Relaxed surfaces of MgMo2S4 (P-1)

Miller indices refer to the conventional cell with roughly a = 6.8 Å, b = 6.6 Å, c = 6.9 Å, alpha = 76.2°, beta = 62.0°, gamma = 61.1°. A slab's termination, or an adsorbate's site, needn't be the most stable one. Unless it was free, the lattice is the bulk crystal's, which may come from another functional.

A (101) slab (4 Mg, 8 Mo and 16 S atoms), relaxed in r2SCAN:
28
Lattice="6.622 0 0 1.706 7.0066 0 0 0 23.0289" pbc="T T F"
S 4.083 1.743 7.257
S 0.828 1.905 7.35
S 7.415 5.107 7.584
S 4.156 5.394 7.726
Mo 5.57 3.5 7.932
Mo 2.672 3.555 7.991
Mg 5.813 0.478 8.667
Mg 2.406 0.702 8.969
Mo 7.264 4.605 9.923
Mo 4.338 4.686 10.011
S 5.756 2.789 10.126
S 2.509 3.048 10.216
S 2.455 6.383 10.418
S 5.869 6.55 10.468
S 7.422 4.62 12.561
S 4.214 4.788 12.61
S 2.455 1.116 12.813
S 5.829 1.375 12.902
Mo 2.331 6.485 13.018
Mo 6.027 6.565 13.106
Mg 2.557 3.462 14.06
Mg 5.772 3.686 14.362
Mo 2.291 0.609 15.038
Mo 6.016 0.664 15.096
S 2.513 5.777 15.303
S 5.876 6.063 15.445
S 4.135 2.259 15.679
S 0.88 2.421 15.771
